Relaxed surfaces of CuPd2O3 (Cccm)

Miller indices refer to the conventional cell with roughly a = 12.7 Å, b = 4.2 Å, c = 5.3 Å. A slab's termination, or an adsorbate's site, needn't be the most stable one. Unless it was free, the lattice is the bulk crystal's, which may come from another functional.

A (311) slab (16 Cu, 48 O and 32 Pd atoms), relaxed in r2SCAN+rVV10:
96
Lattice="6.7569 0 0 1.152 16.0529 0 0 0 23.4847" pbc="T T F"
O 3.812 1.438 7.24
O 6.491 6.73 7.22
O 1.01 9.464 7.24
O 3.689 14.756 7.22
O 5.103 4.198 7.319
O 2.301 12.225 7.319
Pd 4.86 7.586 7.817
Pd 2.058 15.612 7.817
Pd 2.176 2.244 7.877
Pd 5.483 2.325 7.901
Cu 3.551 4.914 7.913
Cu 6.79 4.967 7.889
Pd 1.393 7.591 7.861
Pd 6.131 10.271 7.877
Pd 2.68 10.352 7.901
Cu 7.506 12.941 7.913
Cu 3.987 12.994 7.889
Pd 5.347 15.617 7.861
O 1.842 5.656 8.381
O 5.796 13.682 8.381
O 5.926 0.429 8.462
O 0.457 3.169 8.527
O 3.123 8.456 8.462
O 4.411 11.196 8.527
O 3.842 4.662 9.831
O 5.155 7.426 9.824
O 1.04 12.688 9.831
O 2.353 15.453 9.824
O 2.513 2.148 9.88
O 6.467 10.174 9.88
Cu 0.817 2.912 10.42
Pd 2.16 5.546 10.402
Cu 4.771 10.938 10.42
Pd 6.114 13.572 10.402
Pd 2.91 0.263 10.454
Pd 6.254 0.262 10.456
Cu 4.217 2.891 10.472
Pd 5.527 5.54 10.455
Pd 3.452 8.288 10.456
Pd 6.864 8.289 10.454
Cu 1.415 10.917 10.472
Pd 2.725 13.566 10.455
O 5.908 3.66 11.053
O 0.473 6.411 11.089
O 3.105 11.686 11.053
O 4.427 14.437 11.089
O 4.581 1.126 11.157
O 1.779 9.152 11.157
O 1.189 2.653 12.328
O 5.144 10.679 12.328
O 6.62 0.119 12.431
O 2.496 5.394 12.396
O 3.818 8.145 12.431
O 6.45 13.421 12.396
Cu 1.554 0.887 13.012
Pd 2.861 3.515 13.031
Pd 6.274 3.516 13.028
Pd 4.198 6.265 13.029
Cu 5.508 8.914 13.012
Pd 3.471 11.543 13.028
Pd 6.815 11.542 13.031
Pd 1.396 14.292 13.029
Cu 4.954 0.867 13.065
Pd 0.809 6.259 13.082
Cu 2.152 8.893 13.065
Pd 4.763 14.285 13.082
O 3.258 1.631 13.604
O 7.213 9.657 13.604
O 4.57 4.379 13.661
O 5.883 7.143 13.654
O 1.768 12.405 13.661
O 3.081 15.169 13.654
O 5.314 0.609 14.958
O 6.602 3.349 15.023
O 2.512 8.636 14.958
O 3.8 11.375 15.023
O 1.127 6.149 15.104
O 5.081 14.176 15.104
Pd 0.288 1.453 15.584
Pd 3.595 1.534 15.608
Pd 1.576 4.214 15.623
Cu 2.936 6.838 15.596
Cu 6.174 6.89 15.571
Pd 4.243 9.48 15.584
Pd 0.792 9.561 15.608
Pd 5.53 12.24 15.623
Cu 3.372 14.917 15.571
Cu 6.89 14.864 15.596
Pd 4.865 4.219 15.668
Pd 2.063 12.245 15.668
O 1.959 2.34 16.245
O 4.622 7.607 16.166
O 5.913 10.367 16.245
O 1.82 15.633 16.166
O 3.234 5.075 16.265
O 7.189 13.101 16.265

A (011) slab (16 Cu, 48 O and 32 Pd atoms), relaxed in r2SCAN+rVV10:
96
Lattice="6.7569 0 0 0 12.6463 0 0 0 29.1116" pbc="T T F"
O 6.428 2.375 7.309
O 3.049 3.948 7.309
Cu 4.748 3.098 7.456
Cu 1.369 3.226 7.455
O 5.116 0 8.786
O 1.737 6.324 8.786
Pd 3.474 0.999 8.886
Pd 0.02 1.108 8.853
Pd 3.398 5.215 8.853
Pd 0.096 5.325 8.886
O 1.756 2.081 8.963
O 5.134 4.242 8.963
O 3.822 6.382 10.44
Pd 2.082 7.406 10.438
Pd 5.55 7.47 10.416
O 0.435 8.508 10.415
O 3.813 10.462 10.415
Pd 2.172 11.5 10.416
Pd 5.461 11.564 10.438
O 0.443 12.588 10.44
O 3.853 2.209 10.499
Cu 2.151 3.136 10.518
Cu 5.529 3.188 10.518
O 0.475 4.114 10.499
Cu 0.787 9.466 12.035
Cu 4.165 9.504 12.035
Pd 0.822 1.065 12.096
Pd 4.229 1.072 12.097
O 5.908 2.179 12.126
O 2.529 4.144 12.126
Pd 0.85 5.252 12.097
Pd 4.201 5.259 12.096
O 5.9 6.332 12.083
O 2.486 8.535 12.073
O 5.865 10.435 12.073
O 2.522 12.638 12.083
O 1.224 2.196 13.728
O 4.602 4.128 13.728
Pd 2.884 7.428 13.709
Pd 6.243 7.43 13.739
O 4.559 8.536 13.697
O 1.18 10.434 13.697
Pd 2.864 11.539 13.739
Pd 6.262 11.542 13.709
Cu 2.91 3.17 13.76
Cu 6.288 3.154 13.76
O 1.186 6.337 13.755
O 4.565 12.633 13.755
O 6.645 0.014 15.356
Pd 1.589 1.107 15.372
Pd 4.948 1.104 15.403
O 3.273 2.213 15.414
O 6.651 4.111 15.414
Pd 1.569 5.219 15.403
Pd 4.967 5.216 15.372
O 3.267 6.31 15.356
O 6.607 8.519 15.384
Cu 1.543 9.477 15.351
Cu 4.921 9.493 15.351
O 3.229 10.451 15.384
O 1.931 0.009 17.028
O 5.345 2.212 17.038
O 1.967 4.112 17.038
O 5.309 6.315 17.028
Pd 0.252 7.388 17.016
Pd 3.602 7.395 17.014
O 1.923 8.502 16.986
O 5.302 10.468 16.986
Pd 0.224 11.575 17.014
Pd 3.631 11.582 17.016
Cu 0.288 3.142 17.076
Cu 3.666 3.181 17.076
O 3.978 8.532 18.612
Cu 2.302 9.511 18.594
Cu 5.68 9.459 18.594
O 0.599 10.437 18.612
O 4.009 0.059 18.671
Pd 2.281 1.147 18.696
Pd 5.749 1.083 18.674
O 0.64 2.185 18.696
O 4.018 4.139 18.696
Pd 2.371 5.24 18.674
Pd 5.66 5.176 18.696
O 0.631 6.265 18.671
O 6.075 8.404 20.149
O 2.697 10.566 20.149
Pd 4.357 7.322 20.225
Pd 0.979 11.648 20.225
O 6.094 0 20.325
O 2.716 6.323 20.325
Pd 1.054 7.431 20.259
Pd 4.433 11.538 20.259
Cu 3.084 9.421 21.656
Cu 6.462 9.549 21.656
O 1.403 8.698 21.802
O 4.782 10.272 21.802

A (310) slab (16 Cu, 48 O and 32 Pd atoms), relaxed in r2SCAN+rVV10:
96
Lattice="5.2766 0 0 0 17.8954 0 0 0 26.2866" pbc="T T F"
Pd 0 7.434 7.88
Pd 0 1.552 8.033
Cu 0 13.363 8.068
Cu 2.638 4.446 8.596
O 1.336 5.902 8.579
O 3.941 5.902 8.579
O 1.324 8.942 8.614
O 3.953 8.942 8.614
Pd 2.638 10.491 8.551
O 1.324 14.768 8.634
O 3.952 14.768 8.634
Pd 2.638 16.332 8.598
O 1.325 3.01 8.731
O 3.951 3.01 8.731
O 1.315 12.038 8.696
O 3.961 12.038 8.696
O 1.321 17.892 8.688
O 3.955 17.892 8.688
Pd 2.638 7.421 8.781
Pd 2.638 1.498 8.887
Cu 2.638 13.401 8.885
Pd 0 5.857 10.105
Pd 0 9.014 10.145
Cu 0 11.81 10.11
Pd 0 14.928 10.149
Cu 0 3.08 10.174
Pd 0 17.819 10.221
O 1.316 2.896 11.602
O 3.961 2.896 11.602
Pd 2.638 4.407 11.65
O 1.319 5.931 11.644
O 3.958 5.931 11.644
Pd 2.638 7.469 11.646
Cu 2.638 10.413 11.644
O 1.319 11.83 11.562
O 3.957 11.83 11.562
Pd 2.638 13.355 11.644
Cu 2.638 1.459 11.674
O 1.319 8.995 11.687
O 3.958 8.995 11.687
O 1.32 14.893 11.687
O 3.957 14.893 11.687
Pd 2.638 16.414 11.718
O 1.317 0.027 11.758
O 3.96 0.027 11.758
Pd 0 2.941 13.121
Cu 0 8.928 13.11
Pd 0 11.882 13.075
Pd 0 5.954 13.172
Pd 0 14.909 13.215
Cu 0 17.863 13.183
O 1.317 8.868 14.535
O 3.96 8.868 14.535
Pd 2.638 1.426 14.647
O 1.319 2.964 14.65
O 3.958 2.964 14.65
Pd 2.638 4.488 14.644
Cu 2.638 7.436 14.619
Pd 2.638 10.376 14.574
O 1.32 11.898 14.602
O 3.957 11.898 14.602
Pd 2.638 13.435 14.646
Cu 2.638 16.377 14.647
O 1.319 17.795 14.606
O 3.958 17.795 14.606
O 1.316 5.999 14.691
O 3.961 5.999 14.691
O 1.319 14.96 14.728
O 3.957 14.96 14.728
Cu 0 5.816 16.12
Pd 0 8.972 16.072
Pd 0 11.863 16.14
Pd 0 17.777 16.148
Pd 0 3.039 16.188
Cu 0 14.98 16.18
Pd 2.638 7.398 17.406
Cu 2.638 13.39 17.405
Pd 2.638 1.474 17.512
O 1.325 5.886 17.563
O 3.951 5.886 17.563
O 1.321 8.9 17.605
O 3.955 8.9 17.605
O 1.315 14.753 17.594
O 3.961 14.753 17.594
O 1.336 2.993 17.714
O 3.941 2.993 17.714
Cu 2.638 4.449 17.697
Pd 2.638 10.46 17.693
O 1.324 12.024 17.655
O 3.952 12.024 17.655
Pd 2.638 16.3 17.741
O 1.324 17.849 17.679
O 3.953 17.849 17.679
Cu 0 13.428 18.222
Pd 0 7.344 18.26
Pd 0 1.462 18.414

A (111) slab (16 Cu, 48 O and 32 Pd atoms), relaxed in r2SCAN+rVV10:
96
Lattice="6.7569 0 0 2.6363 13.0687 0 0 0 26.5538" pbc="T T F"
O 1.016 3.873 7.289
O 2.334 10.407 7.289
Pd 6.061 4.783 7.515
Pd 7.379 11.317 7.515
Pd 2.677 4.917 7.608
Pd 3.995 11.451 7.608
O 4.369 5.878 7.708
O 5.688 12.412 7.708
O 6.436 1.513 8.245
O 7.754 8.048 8.245
Cu 1.337 2.479 8.513
Cu 2.655 9.013 8.513
Cu 4.869 2.391 8.554
Cu 6.187 8.926 8.554
O 3.171 3.24 8.716
O 4.489 9.774 8.716
O 6.451 5.519 9.338
O 7.77 12.053 9.338
Pd 0.08 0.046 9.521
Pd 1.399 6.58 9.521
Pd 3.425 0.023 9.551
Pd 4.743 6.557 9.551
O 1.749 1.104 9.824
O 3.067 7.638 9.824
O 5.175 2.965 10.422
O 6.493 9.5 10.422
Pd 3.487 3.997 10.593
Pd 4.805 10.532 10.593
Pd 6.845 4.035 10.657
Pd 8.163 10.569 10.657
O 1.792 5.082 10.85
O 3.111 11.616 10.85
O 3.823 0.683 11.438
O 5.141 7.218 11.438
Cu 2.139 1.603 11.673
Cu 5.516 1.613 11.728
Cu 3.458 8.137 11.673
Cu 6.834 8.147 11.728
O 7.224 2.537 11.949
O 8.542 9.071 11.949
O 3.828 4.663 12.47
O 5.146 11.197 12.47
Pd 2.131 5.719 12.741
Pd 5.525 5.726 12.743
Pd 3.449 12.254 12.741
Pd 6.843 12.261 12.743
O 5.888 0.254 13.039
O 7.206 6.788 13.039
O 2.52 2.125 13.515
O 3.838 8.659 13.515
Pd 0.837 3.193 13.813
Pd 4.201 3.186 13.811
Pd 2.156 9.728 13.813
Pd 5.519 9.721 13.811
O 5.897 4.25 14.084
O 7.215 10.784 14.084
O 2.501 6.376 14.605
O 3.819 12.91 14.605
Cu 2.891 0.766 14.826
Cu 4.209 7.3 14.826
Cu 6.268 0.776 14.881
Cu 7.586 7.31 14.881
O 4.584 1.695 15.115
O 5.903 8.229 15.115
O 1.176 3.831 15.704
O 2.494 10.365 15.704
Pd 2.881 4.878 15.897
Pd 4.199 11.412 15.897
Pd 6.239 4.915 15.961
Pd 7.557 11.45 15.961
O 4.551 5.947 16.132
O 5.869 12.482 16.132
O 6.658 1.274 16.73
O 7.976 7.809 16.73
Pd 1.57 2.333 17.033
Pd 4.983 2.356 17.003
Pd 2.888 8.867 17.033
Pd 6.301 8.89 17.003
O 3.274 3.394 17.216
O 4.592 9.928 17.216
O 6.554 5.673 17.838
O 7.872 12.207 17.838
Cu 1.631 6.434 18.041
Cu 4.856 6.521 18
Cu 2.95 12.968 18.041
Cu 6.175 13.056 18
O 1.972 0.865 18.309
O 3.29 7.399 18.309
O 5.356 3.035 18.846
O 6.674 9.569 18.846
Pd 7.048 3.996 18.946
Pd 8.366 10.53 18.946
Pd 3.664 4.13 19.039
Pd 4.982 10.664 19.039
O 1.953 5.04 19.265
O 3.271 11.575 19.265
